Relaxed structures: amorphous Ge28Sb24Se28Te20

A learned potential made each cell by melting and quenching, and DFT then relaxed it at 0 K.

A cell of the glass, with its volume free (Ge28Sb24Se28Te20), relaxed in r2SCAN+rVV10:
100
Lattice="14.5264 0 0 0 14.5264 0 0 0 14.5264" pbc="T T T"
Se 6.701 8.77 0.02
Te 13.717 8.257 0.131
Ge 9.595 14.038 0.416
Te 6.042 0.975 0.455
Se 8.421 4.462 0.604
Se 3.023 8.8 0.662
Sb 11.842 12.606 0.779
Se 2.452 3.01 0.972
Sb 14.051 5.559 1.036
Ge 3.491 0.3 1.599
Se 11.391 2.762 1.9
Te 4.716 12.046 1.865
Ge 7.879 0.131 2.148
Sb 2.112 6.893 2.222
Sb 4.122 4.732 2.475
Sb 0.027 10.32 2.736
Te 0.617 14.293 2.748
Sb 11.929 9.102 2.836
Se 8.344 10.687 2.807
Sb 9.371 4.168 3.001
Ge 6.891 12.578 3.167
Te 6.712 6.219 3.379
Te 12.508 6.476 3.683
Se 4.094 1.254 3.782
Se 1.244 3.925 3.872
Se 10.879 13.311 3.913
Te 7.838 1.991 3.988
Ge 1.789 1.537 4.394
Sb 1.679 8.716 4.444
Ge 9.74 11.352 4.62
Te 12.394 1.619 4.928
Sb 14.497 12.461 4.883
Se 11.141 9.623 5.34
Te 5.721 9.698 5.426
Ge 14.39 6.997 5.485
Sb 2.821 12.193 5.477
Ge 10.041 0.191 5.757
Ge 5.978 5.734 5.787
Sb 6.238 12.446 5.79
Se 3.916 6.993 6.029
Ge 0.768 4.726 6.091
Se 4.96 3.634 6.39
Se 8.666 12.067 6.634
Ge 13.718 14.503 6.58
Ge 1.208 1.396 6.861
Se 11.186 4.853 6.971
Sb 13.302 3.263 7.312
Te 3.234 14.344 7.295
Sb 8.97 2.508 7.376
Te 7.791 6.703 7.425
Sb 3.028 5.116 7.637
Ge 13.679 8.085 7.645
Sb 2.574 10.228 7.609
Ge 11.518 14.143 7.714
Te 14.311 10.615 7.757
Ge 5.257 8.831 7.923
Te 7.148 0.512 8.275
Se 11.52 8.19 8.639
Se 10.923 1.564 9.047
Ge 8.11 4.575 9.009
Sb 4.932 2.053 9.138
Ge 11.597 5.852 9.143
Se 11.404 12.156 9.072
Se 1.724 2.759 9.245
Se 0.692 6.937 9.158
Se 5.87 11.085 9.176
Ge 13.908 4.894 9.493
Sb 3.392 12.082 9.743
Te 0.331 13.46 10.004
Te 6.077 4.216 10.575
Se 9.801 5.25 10.62
Ge 1.702 1.034 10.832
Se 8.443 9.171 10.928
Sb 8.228 13.361 11.083
Ge 10.925 13.072 11.22
Te 4.501 7.856 11.342
Te 4.191 0.556 11.531
Se 0.821 9.756 11.493
Ge 6.234 10.117 11.494
Sb 12.12 0.847 11.805
Se 8.074 1.311 11.796
Ge 14.009 4.335 11.93
Ge 14.473 11.869 12.187
Sb 3.098 10.682 12.407
Sb 11.892 7.477 12.566
Se 0.688 2.294 12.671
Sb 8.038 7.372 12.754
Sb 11.897 11.162 12.794
Te 1.334 5.965 12.983
Sb 3.129 3.748 13.15
Ge 9.949 1.307 13.24
Ge 12.243 4.967 13.537
Se 1.67 12.617 13.637
Te 8.11 12.179 13.748
Ge 4.697 7.696 13.937
Ge 5.484 13.044 13.945
Te 13.358 0.207 14.322
Ge 10.448 3.444 14.348
Se 10.045 7.928 14.295
Se 5.056 5.363 14.506

A cell of the glass, with its volume free (Ge28Sb24Se28Te20), relaxed in r2SCAN+rVV10:
100
Lattice="14.4082 0 0 0 14.4082 0 0 0 14.4082" pbc="T T T"
Ge 12.42 2.918 0.034
Ge 2.217 6.61 0.001
Te 5.109 0.696 0.057
Sb 13.334 12.896 0.436
Sb 6.47 12.679 0.501
Te 5.755 4.651 0.588
Te 1.797 9.139 0.604
Ge 11.466 9.544 0.634
Se 11.225 4.834 0.742
Ge 7.686 8.299 1.188
Ge 13.076 6.192 1.378
Se 10.098 11.326 1.529
Se 1.269 12.24 1.539
Se 8.903 2.908 1.648
Ge 3.098 4.815 1.631
Ge 4.176 9.241 1.665
Se 13.114 1.512 1.812
Sb 6.483 2.089 2.213
Ge 6.478 6.428 2.365
Ge 5.017 11.461 2.449
Ge 12.699 8.431 2.535
Te 7.984 13.886 2.544
Se 0.315 4.944 2.595
Ge 2.274 14.335 2.641
Ge 8.852 9.722 2.815
Se 4.429 7.407 3.218
Ge 14.144 11.448 3.617
Ge 0.654 7.992 3.732
Ge 9.841 2.233 3.777
Ge 13.773 2.981 3.817
Sb 10.399 7.747 3.796
Se 3.959 12.988 3.89
Te 3.51 3.127 4.114
Sb 11.328 14.388 4.147
Te 6.819 10.561 4.237
Te 7.699 5.503 4.438
Se 0.313 13.896 4.386
Te 11.393 4.188 4.599
Se 1.542 10.14 4.631
Ge 7.066 13.478 5.087
Ge 2.211 5.172 5.416
Te 7.931 1.785 5.534
Te 9.646 12.666 5.705
Se 13.661 7.116 5.817
Sb 5.729 3.922 5.861
Sb 12.498 1.559 6.335
Se 12.583 10.717 6.399
Sb 11.284 8.442 6.487
Te 3.989 0.833 6.629
Sb 4.274 8.907 6.683
Se 4.182 5.922 6.93
Se 0.804 3.786 6.967
Sb 0.034 13.825 6.992
Sb 6.979 7.786 7.068
Se 4.924 11.527 7.084
Sb 0.204 9.175 7.289
Ge 1.625 1.608 7.455
Te 8.8 9.756 8.166
Se 10.183 5.493 8.261
Sb 3.235 12.994 8.329
Sb 10.52 1.805 8.43
Se 7.233 4.024 8.503
Se 7.422 13.835 8.515
Sb 10.01 13.386 8.598
Ge 12.639 5.877 8.97
Se 1.898 6.986 9.132
Ge 3.341 8.899 9.18
Sb 5.991 6.241 9.331
Se 12.908 8.4 9.284
Sb 5.307 2.503 9.597
Sb 6.402 11.135 9.819
Te 1.568 10.641 10.052
Te 1.839 1.566 10.161
Ge 12.342 1.58 10.436
Sb 13.974 13.841 10.397
Sb 14.187 3.611 10.5
Ge 9.74 5.212 10.569
Se 5.109 9.01 10.819
Sb 6.939 0.437 10.878
Ge 0.571 8.183 10.914
Sb 9.635 9.012 10.904
Te 11.907 11.595 11.039
Te 4.588 13.109 11.049
Se 7.984 6.84 11.197
Se 11.869 5.736 11.431
Ge 2.976 4.536 11.542
Ge 9.654 13.106 11.51
Se 5.362 3.919 11.729
Te 8.929 3.129 11.957
Sb 8.035 11.026 12.259
Se 3.332 6.826 12.359
Ge 11.129 1.805 12.604
Te 0.421 0.012 13.012
Ge 14.375 3.809 13.225
Sb 13.262 10.418 13.237
Se 14.264 6.284 13.585
Se 10.262 14.229 13.617
Te 2.38 3.13 13.943
Te 9.744 7.767 14.013
Se 5.807 9.003 14.292

A cell of the glass, with its volume free (Ge28Sb24Se28Te20), relaxed in r2SCAN+rVV10:
100
Lattice="14.4715 0 0 0 14.4715 0 0 0 14.4715" pbc="T T T"
Ge 12.661 10.793 0.003
Te 6.851 6.644 0.114
Ge 12.114 6.874 0.221
Sb 2.097 11.693 0.304
Sb 7.33 1.904 0.54
Sb 5.166 4.468 0.466
Sb 1.795 7.561 0.578
Se 9.747 1.052 0.853
Ge 3.978 13.795 0.877
Se 6.413 13.936 0.914
Te 10.479 5.001 1.347
Se 10.284 8.537 1.317
Te 3.789 9.342 1.554
Te 13.173 1.897 1.785
Sb 1.241 3.382 2.009
Ge 11.004 10.963 1.999
Se 13.805 7.298 2.081
Te 3.372 5.639 2.301
Ge 6.717 10.286 2.425
Sb 7.752 7.664 2.907
Se 3.425 0.295 3.058
Ge 11.495 3.396 3.164
Te 7.361 3.595 3.158
Ge 14.445 5.332 3.389
Se 8.481 11.857 3.353
Sb 0.106 14.064 3.482
Se 12.336 9.997 3.835
Sb 9.421 1.86 4.064
Te 11.843 13.913 4.265
Ge 3.205 13.053 4.708
Se 12.709 4.586 4.829
Sb 5.247 7.382 4.797
Sb 3.162 9.442 4.771
Se 1.118 11.933 4.78
Ge 5.422 2.442 4.878
Te 1.215 6.794 5.137
Se 4.908 11.47 5.107
Te 6.896 0.21 5.307
Ge 8.674 8.733 5.408
Ge 11.45 11.586 5.351
Sb 0.993 1.578 5.536
Ge 9.035 11.162 5.567
Sb 3.704 5.301 6.251
Se 3.073 0.241 6.465
Se 9.74 3.019 6.451
Ge 8.301 5.168 6.52
Te 10.786 7.711 6.671
Te 6.577 8.488 7.042
Te 6.082 3.801 7.261
Ge 2.779 9.151 7.413
Ge 8.012 1.32 7.48
Se 0.418 9.358 7.542
Se 12.444 11.499 7.521
Te 13.899 0.84 7.801
Ge 8.592 12.22 7.849
Sb 13.973 6.953 7.995
Te 10.281 14.253 7.973
Sb 1.454 13.041 8.329
Ge 3.391 6.962 8.382
Ge 11.211 9.636 8.394
Se 6.517 13.175 8.556
Se 3.415 10.995 8.83
Ge 0.759 2.996 8.868
Sb 8.594 6.685 9.011
Se 9.168 10.424 9.343
Se 11.689 4.476 9.377
Se 1.441 6.2 9.582
Se 3.172 14.281 9.855
Sb 8.265 2.819 10.077
Te 12.64 8.408 10.206
Ge 5.032 7.272 10.278
Ge 9.917 0.755 10.461
Ge 2.028 1.739 10.638
Sb 4.167 3.303 10.576
Ge 13.387 3.348 10.614
Se 6.707 5.659 10.619
Se 6.059 9.349 10.67
Te 14.312 12.297 10.768
Sb 1.751 10.154 10.928
Sb 10.616 6.066 11.128
Sb 6.605 13.268 11.192
Te 12.273 1.088 11.583
Sb 6.239 1.644 11.744
Se 9.102 13.478 11.843
Te 3.241 7.039 12.313
Sb 3.689 11.68 12.444
Se 11.177 10.541 12.547
Te 9.039 3.998 12.591
Se 13.728 4.817 12.605
Ge 3.394 4.455 12.894
Ge 1.327 1.296 12.983
Ge 0.539 13.371 13.233
Sb 9.399 8.831 13.321
Sb 5.216 9.309 13.278
Se 0.336 9.727 13.644
Ge 1.086 3.672 13.737
Se 3.521 1.324 14.04
Ge 11.132 2.807 14.024
Te 7.564 10.82 14.292
Se 12.909 13.233 14.341

A cell of the glass, with its volume free (Ge28Sb24Se28Te20), relaxed in r2SCAN+rVV10:
100
Lattice="14.5982 0 0 0 14.5982 0 0 0 14.5982" pbc="T T T"
Se 3.203 5.944 0.06
Te 1.624 1.69 0.248
Sb 13.273 6.491 0.201
Se 4.719 9.896 0.269
Te 7.967 0.933 0.509
Se 11.673 2.415 0.725
Sb 7.082 4.575 0.664
Ge 10.056 9.372 0.856
Sb 12.823 0.031 1.028
Ge 6.828 10.609 1.14
Te 0.776 11.97 1.183
Te 10.633 6.653 1.257
Sb 4.213 1.265 1.432
Ge 1.271 4.082 1.714
Ge 4.731 5.314 1.801
Ge 9.744 1.987 2.095
Se 8.088 9.029 2.355
Ge 9.243 12.607 2.407
Se 11.904 10.336 2.564
Sb 0.029 7.292 2.694
Sb 3.179 12.122 2.691
Te 6.552 12.641 2.784
Se 3.417 3.672 2.994
Se 3.047 0.007 3.446
Te 4.684 7.33 3.419
Se 8.272 5.625 3.501
Se 14.539 2.983 3.605
Sb 11.943 7.875 3.667
Te 10.256 0.052 3.833
Sb 6.543 1.974 4.344
Ge 10.358 11.254 4.284
Sb 9.097 3.291 4.375
Ge 14.302 5.22 4.438
Se 2.246 10.944 4.831
Se 13.648 13.177 4.771
Ge 6.426 6.095 4.931
Se 11.929 5.181 5.157
Se 9.664 9.312 5.533
Sb 7.168 10.171 5.848
Sb 1.852 2.833 6.037
Te 5.494 3.908 6.098
Ge 11.693 12.436 6.061
Ge 0.887 12.485 6.06
Sb 7.695 14.429 6.124
Se 1.303 5.448 6.221
Te 13.428 8.5 6.441
Ge 7.078 7.647 6.732
Se 2.363 14.276 6.683
Te 13.764 2.356 7.054
Ge 11.605 6.682 7.061
Ge 11.508 0.162 7.153
Se 4.463 10.862 7.546
Ge 12.729 10.8 7.637
Se 9.228 0.918 7.816
Se 5.13 6.9 7.888
Ge 9.211 6.977 7.884
Te 8.373 11.401 8.096
Se 5.659 14.538 8.059
Se 0.37 11.528 8.15
Te 8.717 4.438 8.275
Te 3.068 2.617 8.835
Ge 4.296 8.885 8.908
Ge 1.822 0.29 8.951
Te 1.813 8.317 9.019
Ge 0.589 4.277 9.123
Sb 12.67 5.552 9.151
Ge 14.05 1.026 9.293
Sb 5.948 12.132 9.318
Se 12.277 14.123 9.474
Sb 10.964 3.398 9.847
Te 11.567 10.51 9.937
Sb 6.465 1.281 10.242
Sb 9.306 8.131 10.312
Ge 1.893 6.121 10.526
Se 3.023 13.494 10.48
Te 5.997 9.18 10.854
Se 4.297 5.701 11.034
Ge 11.578 6.948 11.116
Te 13.954 2.833 11.21
Sb 7.988 5.607 11.252
Sb 13.593 8.739 11.258
Te 7.966 13.836 11.466
Ge 4.175 0.68 11.76
Ge 2.174 2.324 12.229
Se 2.008 10.74 12.26
Sb 10.489 4.776 12.39
Se 0.927 6.926 12.567
Ge 5.47 11.253 12.828
Sb 9.803 0.843 12.938
Ge 3.661 4.279 12.903
Ge 4.618 7.71 12.907
Se 13.339 14.079 13.135
Ge 1.7 12.997 13.303
Se 5.662 3.133 13.539
Se 7.862 11.138 13.668
Te 7.196 7.007 13.766
Sb 13.108 9.308 14.018
Sb 11.064 13.038 13.968
Te 4.493 13.715 13.951
Sb 1.363 9.384 14.358

A cell of the glass, with its volume free (Ge28Sb24Se28Te20), relaxed in r2SCAN+rVV10:
100
Lattice="14.4779 0 0 0 14.4779 0 0 0 14.4779" pbc="T T T"
Sb 6.097 0.497 0.02
Ge 2.212 9.24 0.113
Sb 13.291 14.216 0.198
Sb 12.669 10.244 0.556
Se 0.733 7.238 0.67
Sb 3.628 13.532 0.714
Se 10.23 2.217 0.901
Se 0.627 11.077 0.921
Se 13.591 3.761 0.965
Se 4.247 4.401 1.198
Sb 6.481 10.052 1.444
Te 11.085 6.779 1.477
Se 5.549 7.629 1.613
Se 11.71 13.37 2.158
Sb 14.143 1.747 2.585
Sb 4.173 11.368 2.625
Ge 11.455 1.228 2.689
Ge 8.597 7.036 2.791
Te 7.622 13.849 2.955
Se 7.665 3.365 3.072
Sb 5.061 2.949 3.21
Sb 8.77 9.81 3.217
Sb 11.533 4.743 3.352
Te 1.561 5.485 3.391
Sb 12.879 8.51 3.373
Sb 14.079 11.858 3.661
Se 1.623 13.494 4.008
Ge 13.659 6.098 4.263
Ge 5.754 12.723 4.325
Te 1.021 9.489 4.591
Ge 9.74 13.173 4.609
Te 4.689 8.933 4.879
Se 10.397 1.265 5.02
Te 5.265 5.105 4.984
Sb 7.801 1.862 5.2
Te 9.991 6.348 5.178
Sb 13.972 2.687 5.461
Ge 11.091 8.902 5.469
Sb 7.482 9.007 5.633
Se 4.686 14.399 5.698
Te 2.266 2.709 6.042
Sb 2.637 5.575 6.009
Te 12.393 12.359 5.984
Ge 2.795 12.995 6.071
Ge 6.96 11.565 6.157
Ge 3.679 10.587 6.711
Se 8.635 13.069 6.841
Te 13.616 5.718 6.891
Sb 7.935 4.198 7.1
Ge 0.379 9.528 7.127
Ge 12.811 8.191 7.286
Sb 13.464 0.795 7.623
Se 5.472 7.02 7.695
Ge 14.247 11.787 7.72
Ge 1.205 13.722 7.798
Se 5.513 11.311 8.132
Se 2.445 9.252 8.29
Te 10.008 2.914 8.57
Se 6.09 3.317 8.772
Ge 2.589 2.377 8.875
Te 9.057 6.894 8.943
Ge 6.669 8.929 8.909
Se 2.718 4.915 9.165
Se 0.087 2.505 9.366
Ge 5.095 5.421 9.406
Sb 11.298 5.21 9.687
Se 13.029 12.126 9.71
Te 12.716 8.404 9.918
Se 2.134 13.769 9.975
Te 9.018 11.123 10.059
Te 6.934 14.371 10.291
Ge 10.155 8.776 10.39
Ge 1.523 6.589 10.813
Se 4.956 8.909 10.754
Te 10.897 0.346 11.013
Ge 0.221 0.572 11.159
Sb 8.196 3.974 11.519
Ge 5.327 6.605 11.662
Ge 0.015 12.094 11.735
Sb 4.691 0.509 11.925
Se 4.989 3.258 11.908
Se 14.333 5.016 11.887
Te 1.045 9.456 12.058
Se 10.668 4.711 12.154
Sb 8.488 1.126 12.27
Ge 8.117 10.67 12.498
Se 12.217 11.158 12.536
Se 3.188 6.434 12.704
Te 9.409 8.336 12.882
Te 3.979 11.961 12.879
Se 1.599 1.553 13.023
Ge 5.769 9.865 13.094
Ge 11.255 13.312 13.126
Sb 13.438 7.94 13.423
Sb 1.364 4.082 13.735
Ge 12.184 2.233 13.886
Ge 6.786 7.115 13.863
Se 7.643 4.574 14.14
Ge 5.611 3.156 14.177
Te 9.024 12.456 14.221

A cell of the glass, with its volume free (Ge28Sb24Se28Te20), relaxed in r2SCAN+rVV10:
100
Lattice="14.5398 0 0 0 14.5398 0 0 0 14.5398" pbc="T T T"
Sb 1.414 0.703 0.065
Te 9.524 4.202 0.206
Sb 11.46 13.282 0.179
Ge 4.14 9.435 0.378
Te 3.21 11.822 1.031
Sb 3.451 4.097 1.073
Ge 5.879 2.88 1.248
Se 5.467 0.481 1.312
Se 9.427 8.077 1.42
Te 12.202 1.018 1.676
Ge 0.245 11.446 2.063
Sb 9.459 10.623 2.339
Ge 8.352 5.202 2.373
Ge 3.097 8.318 2.368
Sb 1.852 2.206 2.502
Te 6.735 10.856 2.631
Ge 7.191 7.487 2.682
Sb 0.455 8.756 2.686
Se 12.417 11.691 2.817
Ge 3.8 0.487 3.073
Sb 4.235 6.007 3.07
Se 7.062 3.344 3.309
Se 10.624 5.122 3.354
Ge 3.509 12.599 3.584
Sb 12.742 14.005 3.979
Ge 10.103 2.778 4.185
Se 1.177 12.463 4.211
Se 3.916 9.605 4.261
Se 11.828 8.691 4.534
Se 5.036 1.076 5.031
Se 12.621 2.388 4.974
Te 13.833 6.04 5.037
Ge 9.737 10.001 5.037
Te 8.197 7.768 5.223
Te 10.166 14.013 5.2
Ge 2.902 5.223 5.325
Sb 1.482 9.668 5.341
Ge 11.114 6.445 5.539
Ge 2.009 2.908 6.207
Te 5.443 5.22 6.211
Sb 4.34 13.357 6.159
Ge 14.155 3.825 6.289
Se 6.789 12.545 6.316
Ge 13.285 8.897 6.643
Se 9.399 2.955 6.737
Se 2.21 7.2 6.663
Sb 5.954 9.435 6.686
Ge 11.225 1.337 6.794
Te 12.834 11.671 6.861
Te 0.317 0.383 7.559
Se 3.605 10.62 7.931
Ge 10.231 10.616 7.899
Sb 4.566 7.241 8.007
Ge 10.552 4.915 8.194
Te 11.312 8.068 8.325
Se 2.577 3.632 8.521
Se 13.074 3.833 8.46
Se 5.527 0.246 8.626
Te 7.771 6.029 8.746
Sb 0.338 12.234 8.745
Ge 6.816 12.483 8.768
Ge 12.676 1.415 9.017
Sb 6.057 3.71 8.957
Te 7.674 9.78 8.976
Te 9.296 13.593 9.026
Sb 2.378 1.199 9.561
Ge 4.596 11.574 9.929
Sb 0.826 6.797 10.105
Se 0.511 9.419 10.09
Ge 11.266 10.951 10.362
Se 7.913 2.356 10.491
Se 10.445 4.262 10.699
Ge 6.175 0.804 10.826
Se 4.856 4.982 10.947
Te 13.076 12.908 10.857
Se 2.836 12.777 11.059
Se 0.338 1.481 11.176
Ge 8.642 5.727 11.212
Ge 12.955 9.325 11.358
Te 5.115 9.383 11.372
Te 12.858 6.64 11.541
Ge 9.253 13.458 11.635
Se 4.356 1.793 12.061
Se 9.341 7.875 12.085
Se 6.892 13.499 12.182
Se 9.84 11.271 12.368
Ge 6.691 4.816 12.454
Sb 2.211 6.631 12.715
Sb 2.578 9.504 12.722
Se 10.654 0.464 12.758
Sb 1.51 3.03 12.951
Sb 3.92 14.105 13.471
Sb 7.526 2.62 13.677
Sb 14.207 12.422 13.912
Ge 7.958 8.316 14.003
Te 13.181 9.783 13.96
Sb 14.174 6.63 14.116
Te 5.999 6.598 14.23
Sb 6.505 10.609 14.295
Te 13.776 3.842 14.374
